Relaxed structures from a DFT study of Ir3Si4 (Pnma)

They can include metastable forms and reference structures, such as a clean host or a free molecule. Learned potentials proposed many of the starting structures, and made any amorphous part.

A crystal (Ir3Si4), relaxed in rev-vdW-DF2:
{"group": "Pnma", "cell": {"a": 18.992, "b": 3.726, "c": 5.818}, "sites": [["Ir", "4c", 0.0312, 0.25, 0.6957], ["Ir", "4c", 0.1737, 0.75, 0.1069], ["Ir", "4c", 0.1762, 0.25, 0.4996], ["Si", "4c", 0.0496, 0.75, 0.9719], ["Si", "4c", 0.0908, 0.75, 0.4244], ["Si", "4c", 0.1438, 0.25, 0.8885], ["Si", "4c", 0.2305, 0.75, 0.7144]]}
